Relaxed surfaces of SiCaN2 (I-42d)

Miller indices refer to the conventional cell with roughly a = 5.2 Å, c = 6.9 Å. A slab's termination, or an adsorbate's site, needn't be the most stable one. Unless it was free, the lattice is the bulk crystal's, which may come from another functional.

A (110) slab (6 Ca, 12 N and 6 Si atoms), relaxed in r2SCAN+rVV10:
24
Lattice="5.0748 0 0 -0.3171 5.0649 0 0 0 25.0255" pbc="T T F"
N 2.213 4.241 7.537
Ca 4.594 4.871 7.63
Si 2.52 2.786 8.233
N 4.014 1.976 8.335
N 1.495 2.229 9.452
Ca 2.526 0.13 9.723
Si 4.889 2.493 9.765
N 4.375 4.136 10.084
N 4.569 1.607 11.224
Ca 2.418 2.599 11.635
Si 4.697 5.029 11.577
N 1.265 4.629 11.994
N 3.802 4.629 13.031
Ca -0.12 2.599 13.39
Si 2.159 5.029 13.448
N 2.032 1.607 13.802
N 1.837 4.136 14.941
Ca 5.063 0.13 15.303
Si 2.351 2.493 15.26
N 4.033 2.229 15.574
N 1.476 1.976 16.691
Si -0.017 2.786 16.792
Ca 2.057 4.871 17.395
N 4.751 4.241 17.488

A (101) slab (12 Ca, 24 N and 12 Si atoms), relaxed in r2SCAN+rVV10:
48
Lattice="5.231 0 0 0 8.6978 0 0 0 27.5577" pbc="T T F"
N 0.676 2.514 7.56
Ca 0.186 4.742 7.794
Ca 2.679 1.577 8.075
Si 0.082 2.36 9.136
N 4.064 3.599 9.232
N 1.675 8.2 9.185
Si 2.626 6.831 9.281
N 4.288 6.871 9.363
N 1.887 5.353 9.559
N 4.526 0.981 9.888
Si 0.084 8.154 9.968
N 1.435 2.671 10.245
Si 2.663 3.88 10.17
Ca 5.184 5.264 10.954
Ca 2.487 0.807 11.232
N 0.529 7.695 11.629
N 3.274 4.045 11.792
Ca 5.074 2.373 12.044
Ca 2.472 6.447 12.453
N 1.001 4.689 13.095
Si 2.398 3.635 13.249
N 3.983 0.508 13.27
Si 5.169 7.921 13.269
N 1.734 2.043 13.53
N 4.35 6.563 14.027
Si 2.554 0.685 14.289
Si 5.013 4.971 14.308
N 1.368 8.098 14.288
N 3.617 3.917 14.462
Ca 5.087 2.158 15.104
Ca 2.459 6.232 15.514
N 0.658 4.56 15.765
N 3.144 0.91 15.929
Ca 5.103 7.798 16.326
Ca 2.568 3.342 16.604
N 4.05 5.935 17.312
Si 0.048 4.726 17.388
Si 2.7 0.452 17.59
N 1.911 7.625 17.67
N 4.503 3.252 17.999
N 1.672 1.735 18.195
Si 0.011 1.775 18.276
N 1.448 5.006 18.325
N 4.291 0.405 18.373
Si 2.698 6.246 18.422
Ca 0.064 7.028 19.482
Ca 2.801 3.863 19.764
N 3.291 6.092 19.998

A (102) slab (16 Ca, 32 N and 16 Si atoms), relaxed in r2SCAN+rVV10 with the first 30 atoms held:
64
Lattice="5.231 0 0 0 12.5595 0 0 0 25.7432" pbc="T T F"
Ca 2.615 2.884 10.701
N 0.772 4.454 10.701
Ca 2.615 6.023 10.701
Si 2.615 9.163 10.701
N 1.844 10.733 10.701
Si 2.615 12.303 10.701
N 1.308 0.867 10.998
N 3.923 12.141 11.851
Si 0 0.705 12.148
N 4.459 2.275 12.148
Si 0 3.845 12.148
Ca 0 6.985 12.148
N 3.387 8.555 12.148
Ca 0 10.125 12.148
N 3.923 4.968 12.445
N 1.308 3.683 13.298
N 0.772 0.096 13.595
Ca 2.615 1.666 13.595
Si 2.615 4.806 13.595
N 1.844 6.376 13.595
Si 2.615 7.946 13.595
Ca 2.615 11.086 13.595
N 1.308 9.069 13.892
N 3.923 7.784 14.746
Ca 0 2.627 15.042
N 3.387 4.197 15.042
Ca 0 5.767 15.042
Si 0 8.907 15.042
N 4.459 10.477 15.042
Si 0 12.047 15.042
N 1.084 12.361 7.616
Ca 2.417 10.451 7.696
Ca 2.614 7.369 7.938
N 0.869 8.882 7.872
Si 2.234 0.821 8.119
N 1.955 2.468 8.058
Si 2.555 4.004 8.126
N 1.539 5.304 8.237
N 4.083 3.996 8.767
Ca 5.128 1.921 9.086
N 3.414 0.298 9.214
Si 0.079 5.147 9.22
Si 0.042 8.226 9.22
Ca 5.194 11.229 9.248
N 4.499 6.646 9.331
N 3.857 9.28 9.476
N 1.29 8.047 10.476
N 3.906 0.604 15.267
N 1.242 11.93 16.267
N 1.883 2.005 16.413
Si 2.657 0.425 16.523
Si 2.694 3.504 16.523
N 0.798 8.353 16.529
Ca 2.579 9.981 16.495
Ca 2.512 6.73 16.657
N 1.467 4.654 16.977
N 4.155 3.347 17.506
Si 5.17 4.647 17.617
Si 4.849 7.829 17.624
N 4.57 6.183 17.685
Ca 5.229 1.282 17.806
N 3.484 12.329 17.871
Ca 5.032 10.759 18.047
N 3.7 8.849 18.127

A (100) slab (10 Ca, 20 N and 10 Si atoms), relaxed in r2SCAN+rVV10 with the first 12 atoms held:
40
Lattice="5.231 0 0 0 6.949 0 0 0 28.0975" pbc="T T F"
N 3.923 4.343 12.205
N 1.844 2.606 12.741
N 0.772 6.08 12.741
N 3.923 0.869 13.277
Si 0 0 14.049
Si 2.615 1.737 14.049
Ca 0 3.475 14.049
Ca 2.615 5.212 14.049
N 1.308 0.869 14.82
N 3.387 2.606 15.356
N 4.459 6.08 15.356
N 1.308 4.343 15.893
Ca 2.73 5.997 7.504
N 0.49 5.489 7.674
N 4.149 0.931 7.98
Si 0.115 6.783 8.706
Ca 0.243 3.496 8.766
Si 3.034 1.49 9.067
N 1.512 0.842 9.195
N 3.509 2.618 10.175
N 4.632 6.321 10.238
N 1.321 4.316 10.686
Ca 2.603 6.54 11.304
Ca 0.053 1.548 11.436
Si 0.021 5.201 11.442
Si 2.621 3.461 11.45
Si 2.61 3.461 16.647
Ca 5.178 1.548 16.661
Si 5.21 5.201 16.656
Ca 2.628 6.54 16.793
N 3.91 4.316 17.411
N 1.722 2.618 17.922
N 0.599 6.321 17.859
N 3.719 0.842 18.902
Si 2.197 1.49 19.03
Ca 4.988 3.496 19.331
Si 5.116 6.783 19.391
N 1.082 0.931 20.118
N 4.741 5.489 20.424
Ca 2.501 5.997 20.594

A (110) slab (10 Ca, 20 N and 10 Si atoms), relaxed in r2SCAN+rVV10 with the first 16 atoms held:
40
Lattice="5.0748 0 0 -0.3171 5.0649 0 0 0 32.4232" pbc="T T F"
N 3.887 4.691 13.058
Si 2.537 0 13.437
Ca -0.159 2.532 13.437
N 2.06 1.64 13.817
N 1.902 4.172 14.908
Ca 0 0 15.287
Si 2.379 2.532 15.287
N 4.045 2.159 15.666
N 1.508 2.159 16.757
Ca 2.537 0 17.136
Si -0.159 2.532 17.136
N 4.439 4.172 17.515
N 4.598 1.64 18.607
Si 0 0 18.986
Ca 2.379 2.532 18.986
N 1.349 4.691 19.365
N 2.253 4.268 7.536
Ca 4.648 4.898 7.634
Si 2.553 2.812 8.231
N 4.047 2.004 8.337
N 1.525 2.247 9.443
Ca 2.592 0.168 9.716
Si -0.153 2.52 9.767
N 4.426 4.165 10.091
N 4.601 1.636 11.228
Ca 2.409 2.609 11.635
Si -0.314 5.059 11.577
N 1.346 4.698 11.966
N 3.883 4.698 20.457
Ca -0.128 2.609 20.788
Si 2.224 5.059 20.846
N 2.064 1.636 21.195
N 1.888 4.165 22.332
Ca 0.055 0.168 22.707
Si 2.384 2.52 22.656
N 4.063 2.247 22.98
N 1.51 2.004 24.086
Si 0.016 2.812 24.192
Ca 2.111 4.898 24.789
N 4.791 4.268 24.887
